Relaxed surfaces of SbMg2Fe3O9 (P63/mcm)

Miller indices refer to the conventional cell with roughly a = 5.6 Å, c = 12.1 Å. A slab's termination, or an adsorbate's site, needn't be the most stable one. Unless it was free, the lattice is the bulk crystal's, which may come from another functional.

A (10-10) slab (24 Fe, 16 Mg, 72 O and 8 Sb atoms), relaxed in r2SCAN+U:
120
Lattice="5.6235 0 0 0 12.0911 0 0 0 32.1883" pbc="T T F"
O 0.159 3.023 7.059
O 5.465 9.068 7.059
O 3.839 1.027 7.338
Fe 3.993 3.023 7.263
O 3.839 5.019 7.338
O 1.784 7.072 7.338
Fe 1.63 9.068 7.263
O 1.784 11.064 7.338
Mg 0 0 7.504
Mg 0 6.046 7.504
Fe 1.003 3.023 8.701
Fe 4.621 9.068 8.701
Sb 2.812 0 8.784
O 2.851 3.023 8.758
Sb 2.812 6.046 8.784
O 2.772 9.068 8.758
O 1.071 1.008 8.852
O 1.071 5.038 8.852
O 4.552 7.053 8.852
O 4.552 11.083 8.852
O 3.693 0.989 10.325
O 3.693 5.057 10.325
O 1.931 7.034 10.325
O 1.931 11.103 10.325
O 0.016 3.023 10.369
Fe 3.781 3.023 10.398
Fe 1.843 9.068 10.398
O 5.607 9.068 10.369
Mg 0 0 10.496
Mg 0 6.046 10.496
Mg 2.812 0 12.04
Fe 0.949 3.023 12.017
O 2.806 3.023 12.028
Mg 2.812 6.046 12.04
O 2.817 9.068 12.028
Fe 4.674 9.068 12.017
O 0.881 0.992 12.144
O 0.881 5.053 12.144
O 4.743 7.038 12.144
O 4.743 11.099 12.144
O 5.619 3.023 13.646
O 0.005 9.068 13.646
Sb 0 0 13.673
O 3.86 0.99 13.664
Fe 3.776 3.023 13.656
O 3.86 5.055 13.664
Sb 0 6.046 13.673
O 1.763 7.036 13.664
Fe 1.848 9.068 13.656
O 1.763 11.101 13.664
O 0.881 0.993 15.192
O 0.881 5.053 15.192
O 4.742 7.038 15.192
O 4.742 11.098 15.192
Mg 2.812 0 15.281
Fe 0.949 3.023 15.267
O 2.805 3.023 15.285
Mg 2.812 6.046 15.281
O 2.818 9.068 15.285
Fe 4.674 9.068 15.267
Mg 0 0 16.907
Fe 3.761 3.023 16.921
O 5.617 3.023 16.904
Mg 0 6.046 16.907
O 0.006 9.068 16.904
Fe 1.862 9.068 16.921
O 3.693 0.993 16.996
O 3.693 5.053 16.996
O 1.93 7.038 16.996
O 1.93 11.098 16.996
Sb 2.812 0 18.515
O 1.049 0.99 18.525
Fe 0.964 3.023 18.532
O 2.807 3.023 18.542
O 1.049 5.055 18.525
Sb 2.812 6.046 18.515
O 4.575 7.036 18.525
O 2.817 9.068 18.542
Fe 4.66 9.068 18.532
O 4.575 11.101 18.525
O 3.693 0.992 20.045
O 3.693 5.053 20.045
O 1.931 7.038 20.045
O 1.931 11.099 20.045
Mg 0 0 20.148
Mg 0 6.046 20.148
Fe 3.761 3.023 20.172
O 5.618 3.023 20.161
O 0.005 9.068 20.161
Fe 1.863 9.068 20.172
Mg 2.812 0 21.692
Mg 2.812 6.046 21.692
Fe 0.969 3.023 21.79
O 2.828 3.023 21.819
O 2.796 9.068 21.819
Fe 4.655 9.068 21.79
O 0.881 0.989 21.863
O 0.881 5.057 21.863
O 4.742 7.034 21.863
O 4.742 11.103 21.863
O 3.883 1.008 23.336
O 3.883 5.038 23.336
O 1.741 7.053 23.336
O 1.741 11.083 23.336
Sb 0 0 23.404
O 0.04 3.023 23.43
Sb 0 6.046 23.404
O 5.584 9.068 23.43
Fe 3.815 3.023 23.487
Fe 1.809 9.068 23.487
Mg 2.812 0 24.685
Mg 2.812 6.046 24.685
O 1.028 1.027 24.85
Fe 1.181 3.023 24.925
O 1.028 5.019 24.85
O 4.596 7.072 24.85
Fe 4.442 9.068 24.925
O 4.596 11.064 24.85
O 2.97 3.023 25.129
O 2.653 9.068 25.129

A (0001) slab (12 Fe, 8 Mg, 36 O and 4 Sb atoms, net moment 1.7 μB), relaxed in r2SCAN+U with the first 24 atoms held:
60
Lattice="5.6235 0 0 0 9.7441 0 0 0 24.3799" pbc="T T F"
Fe 3.776 0 11.174
O 5.617 0 11.174
Fe 0.953 1.614 11.174
O 2.807 1.626 11.174
O 5.619 3.246 11.174
Fe 3.764 3.258 11.174
Fe 0.964 4.872 11.174
O 2.805 4.872 11.174
Fe 3.764 6.486 11.174
O 5.619 6.498 11.174
Fe 0.953 8.13 11.174
O 2.807 8.118 11.174
O 3.86 0 13.206
O 0.882 1.527 13.206
O 3.694 3.345 13.206
O 1.048 4.872 13.206
O 3.694 6.399 13.206
O 0.882 8.217 13.206
Sb 0 0 14.197
Mg 2.812 1.624 14.197
Mg 0 3.248 14.197
Sb 2.812 4.872 14.197
Mg 0 6.496 14.197
Mg 2.812 8.12 14.197
O 1.773 0 7.3
O 4.781 1.536 7.291
O 1.97 3.335 7.289
O 4.583 4.872 7.302
O 1.97 6.409 7.289
O 4.781 8.208 7.291
Mg 2.831 1.588 8.023
Mg 0.021 3.283 8.028
Mg 0.021 6.461 8.028
Mg 2.831 8.156 8.023
Sb 0.038 0 8.16
Sb 2.844 4.872 8.16
O 3.883 0 9.212
O 0.85 1.55 9.241
O 3.66 3.321 9.241
O 1.068 4.872 9.208
O 3.66 6.423 9.241
O 0.85 8.194 9.241
O 1.968 3.342 15.236
O 1.968 6.402 15.236
O 1.75 0 15.272
O 4.746 1.503 15.273
O 4.592 4.872 15.259
O 4.746 8.241 15.273
Fe 1.865 0 17.193
Fe 4.658 1.593 17.19
Fe 4.67 4.872 17.172
Fe 4.658 8.151 17.19
Fe 1.832 3.318 17.285
Fe 1.832 6.426 17.285
O 2.841 1.534 17.623
O 5.551 3.22 17.618
O 5.551 6.524 17.618
O 2.841 8.21 17.623
O 0.031 0 17.688
O 2.928 4.872 17.746

A (0001) slab (12 Fe, 8 Mg, 36 O and 4 Sb atoms, net moment 1.7 μB), relaxed in r2SCAN+U with the first 24 atoms held:
60
Lattice="5.6235 0 0 0 9.7441 0 0 0 24.3799" pbc="T T F"
Fe 3.776 0 11.174
O 5.617 0 11.174
Fe 0.953 1.614 11.174
O 2.807 1.626 11.174
O 5.619 3.246 11.174
Fe 3.764 3.258 11.174
Fe 0.964 4.872 11.174
O 2.805 4.872 11.174
Fe 3.764 6.486 11.174
O 5.619 6.498 11.174
Fe 0.953 8.13 11.174
O 2.807 8.118 11.174
O 3.86 0 13.206
O 0.882 1.527 13.206
O 3.694 3.345 13.206
O 1.048 4.872 13.206
O 3.694 6.399 13.206
O 0.882 8.217 13.206
Sb 0 0 14.197
Mg 2.812 1.624 14.197
Mg 0 3.248 14.197
Sb 2.812 4.872 14.197
Mg 0 6.496 14.197
Mg 2.812 8.12 14.197
O 1.797 0 7.315
O 4.766 1.531 7.271
O 1.955 3.341 7.269
O 4.606 4.872 7.315
O 1.955 6.403 7.269
O 4.766 8.213 7.271
Mg 2.878 1.698 8.046
Mg 0.066 3.174 8.047
Mg 0.066 6.57 8.047
Mg 2.878 8.046 8.046
Sb 5.535 0 8.163
Sb 2.722 4.872 8.163
O 3.811 0 9.227
O 0.931 1.47 9.209
O 3.739 3.401 9.208
O 0.997 4.872 9.221
O 3.739 6.343 9.208
O 0.931 8.274 9.209
O 1.967 3.343 15.235
O 1.967 6.401 15.235
O 1.749 0 15.271
O 4.747 1.503 15.271
O 4.592 4.872 15.258
O 4.747 8.241 15.271
Fe 1.863 0 17.194
Fe 4.658 1.594 17.189
Fe 4.672 4.872 17.172
Fe 4.658 8.151 17.189
Fe 1.834 3.318 17.284
Fe 1.834 6.426 17.284
O 2.839 1.534 17.624
O 5.552 3.222 17.615
O 5.552 6.522 17.615
O 2.839 8.21 17.624
O 0.029 0 17.688
O 2.93 4.872 17.743

A (11-20) slab (24 Fe, 16 Mg, 72 O and 8 Sb atoms), relaxed in r2SCAN+U:
120
Lattice="9.7441 0 0 0 12.0911 0 0 0 24.8516" pbc="T T F"
O 3.428 1.118 7.275
O 6.316 1.118 7.275
O 0 1.182 7.322
O 0 4.864 7.322
O 3.428 4.928 7.275
O 6.316 4.928 7.275
Fe 3.299 3.023 7.435
Fe 6.445 3.023 7.435
Fe 0 3.023 7.451
O 4.872 9.068 7.835
O 1.619 9.068 7.983
O 8.125 9.068 7.983
Mg 1.564 0.212 8.288
Sb 4.872 0.204 8.34
Mg 8.18 0.212 8.288
Mg 1.564 5.834 8.288
Sb 4.872 5.841 8.34
Mg 8.18 5.834 8.288
O 1.73 3.023 8.395
O 8.014 3.023 8.395
O 4.872 3.023 8.479
Fe 3.277 9.068 8.769
Fe 6.467 9.068 8.769
Fe 0 9.068 8.867
O 3.345 6.905 8.965
O 6.399 6.905 8.965
O 3.345 11.232 8.965
O 6.399 11.232 8.965
O 0 6.92 9.207
O 0 11.217 9.207
O 4.872 1.025 10.121
O 4.872 5.02 10.121
O 1.551 1.028 10.216
O 8.194 1.028 10.216
O 1.551 5.017 10.216
O 8.194 5.017 10.216
Fe 1.625 3.023 10.268
Fe 8.119 3.023 10.268
Fe 4.872 3.023 10.351
O 3.276 9.068 10.733
O 6.468 9.068 10.733
O 0 9.068 10.788
Sb 0 6.051 11.02
Sb 0 12.086 11.02
Mg 3.234 6.061 11.065
Mg 6.51 6.061 11.065
Mg 3.234 12.075 11.065
Mg 6.51 12.075 11.065
O 0 3.023 11.203
O 3.234 3.023 11.251
O 6.51 3.023 11.251
Fe 1.638 9.068 11.712
Fe 8.106 9.068 11.712
Fe 4.872 9.068 11.769
O 1.536 7.04 11.856
O 8.209 7.04 11.856
O 1.536 11.097 11.856
O 8.209 11.097 11.856
O 4.872 7.017 12.035
O 4.872 11.12 12.035
O 0 0.972 12.815
O 0 5.074 12.815
O 3.337 0.994 12.994
O 6.408 0.994 12.994
O 3.337 5.051 12.994
O 6.408 5.051 12.994
Fe 0 3.023 13.081
Fe 3.234 3.023 13.138
Fe 6.51 3.023 13.138
O 1.638 9.068 13.599
O 4.872 9.068 13.647
O 8.106 9.068 13.599
Mg 1.638 0.016 13.785
Sb 4.872 0.005 13.83
Mg 8.107 0.016 13.785
Mg 1.638 6.03 13.785
Sb 4.872 6.04 13.83
Mg 8.107 6.03 13.785
O 1.596 3.023 14.117
O 4.872 3.023 14.062
O 8.148 3.023 14.117
Fe 0 9.068 14.499
O 3.321 7.074 14.634
O 6.423 7.074 14.634
Fe 3.247 9.068 14.582
Fe 6.497 9.068 14.582
O 3.321 11.063 14.634
O 6.423 11.063 14.634
O 0 7.071 14.729
O 0 11.066 14.729
O 4.872 0.874 15.643
O 4.872 5.171 15.643
O 1.527 0.859 15.885
O 8.217 0.859 15.885
O 1.527 5.186 15.885
O 8.217 5.186 15.885
Fe 4.872 3.023 15.983
Fe 1.595 3.023 16.08
Fe 8.149 3.023 16.08
O 0 9.068 16.371
Sb 0 6.25 16.51
O 3.142 9.068 16.455
O 6.602 9.068 16.455
Sb 0 11.887 16.51
Mg 3.308 6.258 16.562
Mg 6.436 6.258 16.562
Mg 3.308 11.879 16.562
Mg 6.436 11.879 16.562
O 3.253 3.023 16.867
O 6.491 3.023 16.867
O 0 3.023 17.014
Fe 1.573 9.068 17.415
Fe 4.872 9.068 17.399
Fe 8.171 9.068 17.415
O 4.872 7.227 17.528
O 4.872 10.909 17.528
O 1.444 7.163 17.575
O 8.3 7.163 17.575
O 1.444 10.973 17.575
O 8.3 10.973 17.575

A (21-30) slab (36 Fe, 24 Mg, 108 O and 12 Sb atoms), relaxed in r2SCAN+U:
180
Lattice="12.0911 0 0 0 14.8809 0 0 0 25.9449" pbc="T T F"
Fe 9.068 1.624 7.343
O 7.055 1.828 7.315
O 11.082 1.828 7.315
O 3.023 0.182 7.636
O 7.153 4.756 7.714
O 10.984 4.756 7.714
O 9.068 14.758 7.748
Fe 9.068 4.832 7.908
O 3.023 3.314 8.005
Mg 0.042 0.142 8.082
Mg 6.004 0.142 8.082
O 7.228 8.11 8.414
O 10.909 8.11 8.414
Fe 3.023 13.414 8.364
O 9.068 3.048 8.546
Sb 6.252 3.199 8.545
Sb 11.885 3.199 8.545
O 1.034 13.301 8.482
O 5.011 13.301 8.482
Fe 9.068 8.102 8.572
Fe 3.023 1.656 8.743
O 3.023 6.44 8.765
O 0.96 1.667 9.008
O 5.086 1.667 9.008
O 9.068 6.21 9.094
Mg 6.264 6.435 9.068
Mg 11.873 6.435 9.068
O 7.151 11.452 9.075
O 10.986 11.452 9.075
Fe 3.023 4.687 9.215
Fe 9.068 11.397 9.169
O 3.023 9.573 9.348
O 0.876 4.588 9.403
O 5.17 4.588 9.403
Fe 9.068 14.536 9.644
Mg 6.326 9.527 9.657
Mg 11.81 9.527 9.657
O 9.068 9.603 9.738
O 7.039 14.47 9.699
O 11.097 14.47 9.699
Fe 3.023 7.838 9.921
O 3.023 12.773 10.138
Sb 0.007 12.746 10.17
Sb 6.039 12.746 10.17
O 7.076 2.875 10.278
O 11.061 2.875 10.278
O 0.891 7.787 10.259
O 5.155 7.787 10.259
O 9.068 12.806 10.329
Fe 9.068 2.816 10.458
Fe 3.023 10.907 10.552
O 3.023 1.111 10.68
O 0.942 11.062 10.677
O 5.104 11.062 10.677
O 9.068 1.011 10.937
Mg 0.022 1.043 10.959
Mg 6.023 1.043 10.959
Fe 9.068 5.998 11
O 7.072 6.068 10.952
O 11.065 6.068 10.952
O 3.023 4.265 11.178
Fe 3.023 14.191 11.322
O 0.991 14.086 11.355
O 5.055 14.086 11.355
Mg 0.009 4.264 11.509
Mg 6.037 4.264 11.509
O 9.068 4.227 11.644
O 7.068 9.11 11.556
O 11.069 9.11 11.556
Fe 9.068 9.212 11.603
Fe 3.023 2.511 11.902
O 3.023 7.47 11.858
O 7.025 12.432 11.947
O 11.111 12.432 11.947
Sb 0.01 7.439 12.029
Sb 6.035 7.439 12.029
O 0.976 2.482 12.166
O 5.07 2.482 12.166
O 9.068 7.415 12.166
Fe 9.068 12.455 12.186
Fe 3.023 5.678 12.404
O 3.023 10.633 12.488
O 0.999 5.766 12.571
O 5.047 5.766 12.571
Mg 0.001 10.657 12.657
Mg 6.045 10.657 12.657
Fe 9.068 0.713 12.848
O 7.047 0.793 12.778
O 11.09 0.793 12.778
O 9.068 10.654 12.759
Fe 3.023 8.844 13.096
O 1.002 8.764 13.166
O 5.044 8.764 13.166
O 3.023 13.783 13.185
Mg -0.001 13.78 13.286
Mg 6.047 13.78 13.286
O 7.044 3.79 13.373
O 11.092 3.79 13.373
Fe 9.068 3.878 13.54
O 9.068 13.804 13.456
O 3.023 2.141 13.778
O 7.021 7.075 13.778
O 11.115 7.075 13.778
Fe 3.023 11.982 13.757
Sb 6.056 2.118 13.915
Sb 12.081 2.118 13.915
Fe 9.068 7.046 14.041
O 0.98 12.006 13.997
O 5.066 12.006 13.997
O 9.068 2.087 14.086
Fe 3.023 0.345 14.34
O 3.023 5.329 14.299
O 1.022 0.446 14.388
O 5.023 0.446 14.388
Mg 6.054 5.293 14.435
Mg 12.082 5.293 14.435
Fe 9.068 10.247 14.622
O 7.036 10.352 14.589
O 11.101 10.352 14.589
O 9.068 5.291 14.765
Fe 3.023 3.558 14.944
O 1.026 3.488 14.992
O 5.019 3.488 14.992
O 3.023 8.545 15.007
Mg 6.068 8.514 14.985
Mg 12.069 8.514 14.985
O 9.068 8.446 15.264
O 6.987 13.376 15.267
O 11.149 13.376 15.267
Fe 9.068 13.53 15.391
Fe 3.023 6.74 15.485
O 3.023 11.631 15.615
O 6.936 1.77 15.685
O 11.2 1.77 15.685
O 1.03 6.682 15.666
O 5.015 6.682 15.666
Sb 6.052 11.691 15.774
O 9.068 11.665 15.806
Sb 12.085 11.691 15.774
Fe 9.068 1.719 16.023
O 0.994 9.968 16.245
O 5.052 9.968 16.245
O 3.023 14.834 16.205
Mg 0.281 0.029 16.287
Mg 5.765 0.029 16.287
Fe 3.023 9.901 16.3
O 6.922 4.969 16.541
O 11.215 4.969 16.541
O 9.068 14.864 16.596
Fe 9.068 4.869 16.729
O 3.023 3.346 16.85
Fe 3.023 13.04 16.775
Mg 0.219 3.122 16.876
Mg 5.827 3.122 16.876
O 7.005 7.89 16.936
O 11.132 7.89 16.936
O 1.106 12.985 16.869
O 4.94 12.985 16.869
O 9.068 3.117 17.179
Fe 9.068 7.9 17.2
Fe 3.023 1.453 17.372
Sb 0.206 6.357 17.399
Sb 5.839 6.357 17.399
O 3.023 6.508 17.398
O 1.183 1.446 17.53
O 4.863 1.446 17.53
O 7.08 11.137 17.462
O 11.057 11.137 17.462
Fe 9.068 11.023 17.58
O 9.068 6.242 17.939
Mg 6.087 9.415 17.861
Mg 12.049 9.415 17.861
Fe 3.023 4.724 18.035
O 1.107 4.8 18.229
O 4.938 4.8 18.229
O 3.023 9.678 18.196
O 9.068 9.375 18.308
O 1.009 7.727 18.629
O 5.036 7.727 18.629
Fe 3.023 7.932 18.601

A (0001) slab (24 Fe, 16 Mg, 72 O and 8 Sb atoms), relaxed in r2SCAN+U:
120
Lattice="5.6235 0 0 0 19.4882 0 0 0 26.4111" pbc="T T F"
O 5.432 0.429 6.595
O 2.824 4.787 6.748
O 2.614 7.718 6.665
O 5.598 6.477 6.822
O 2.783 1.645 6.858
O 0.014 3.327 6.875
Fe 3.857 0.123 7.331
Fe 0.937 1.641 7.327
Fe 3.793 3.242 7.3
Fe 1.007 4.903 7.283
Fe 3.751 6.449 7.268
Fe 1.013 8.017 7.356
O 3.852 0.01 9.134
O 3.734 3.355 9.144
O 1.139 4.914 9.125
O 3.726 6.352 9.129
O 0.895 8.171 9.142
O 0.853 11.19 9.107
O 3.69 13.094 9.084
O 1.047 14.631 9.078
O 3.665 16.202 9.138
O 0.892 1.533 9.181
O 3.869 9.682 9.196
O 0.86 18.025 9.184
Mg 2.792 11.416 9.824
Mg 5.617 13.024 9.778
Mg 5.6 16.179 9.842
Sb 2.802 14.615 9.905
Mg 2.754 17.731 10.137
Sb 5.564 9.843 10.151
Sb 2.862 4.886 10.293
Mg 2.871 8.226 10.271
Sb 0.045 19.4 10.261
Mg 2.823 1.59 10.425
Mg 0.036 3.213 10.445
Mg 0.048 6.535 10.428
O 4.762 1.486 11.132
O 1.969 3.347 11.112
O 4.633 4.871 11.128
O 1.986 6.423 11.143
O 1.907 13.075 11.065
O 4.562 14.627 11.081
O 1.899 16.116 11.142
O 1.796 0.001 11.208
O 4.789 8.22 11.178
O 1.708 9.702 11.158
O 4.704 11.321 11.177
O 4.651 17.987 11.192
Fe 1.86 13.002 12.931
Fe 4.67 14.61 12.95
Fe 1.868 16.207 13.04
O 2.81 1.644 13.122
O 0.023 3.257 13.088
O 2.838 4.845 13.149
O 0.013 6.48 13.118
O 2.811 8.103 13.149
Fe 1.849 9.744 13.124
Fe 4.667 11.378 13.103
O 0.001 0.014 13.18
Fe 4.672 8.122 13.218
O 0.001 9.759 13.231
Fe 4.672 17.866 13.193
Fe 1.849 0 13.287
Fe 4.667 1.634 13.308
O 2.81 11.388 13.289
O 0.023 13.001 13.323
O 2.838 14.589 13.262
O 0.013 16.224 13.293
O 2.811 17.847 13.262
Fe 1.868 6.463 13.371
Fe 1.86 3.258 13.48
Fe 4.67 4.866 13.461
O 4.704 1.577 15.235
O 4.651 8.243 15.219
O 1.796 9.745 15.203
O 4.789 17.964 15.233
O 1.907 3.331 15.347
O 4.562 4.883 15.33
O 1.899 6.372 15.269
O 4.762 11.23 15.279
O 1.969 13.091 15.299
O 4.633 14.615 15.283
O 1.986 16.167 15.268
O 1.708 19.446 15.253
Mg 2.823 11.334 15.986
Mg 0.036 12.957 15.966
Mg 0.048 16.279 15.983
Sb 2.862 14.63 16.118
Mg 2.871 17.97 16.14
Sb 0.045 9.656 16.15
Sb 5.564 0.099 16.26
Mg 2.754 7.987 16.274
Sb 2.802 4.871 16.506
Mg 2.792 1.672 16.587
Mg 5.617 3.28 16.633
Mg 5.6 6.435 16.569
O 0.86 8.281 17.227
O 0.892 11.277 17.231
O 3.869 19.426 17.215
O 0.853 1.446 17.304
O 3.69 3.35 17.327
O 1.047 4.887 17.333
O 3.665 6.458 17.273
O 3.852 9.754 17.277
O 3.734 13.099 17.267
O 1.139 14.658 17.286
O 3.726 16.096 17.282
O 0.895 17.915 17.269
Fe 3.857 9.867 19.08
Fe 0.937 11.385 19.084
Fe 3.793 12.986 19.111
Fe 1.007 14.647 19.128
Fe 3.751 16.193 19.143
Fe 1.013 17.762 19.055
O 0.014 13.071 19.537
O 2.783 11.389 19.553
O 5.598 16.221 19.589
O 2.824 14.531 19.663
O 2.614 17.462 19.746
O 5.432 10.173 19.816
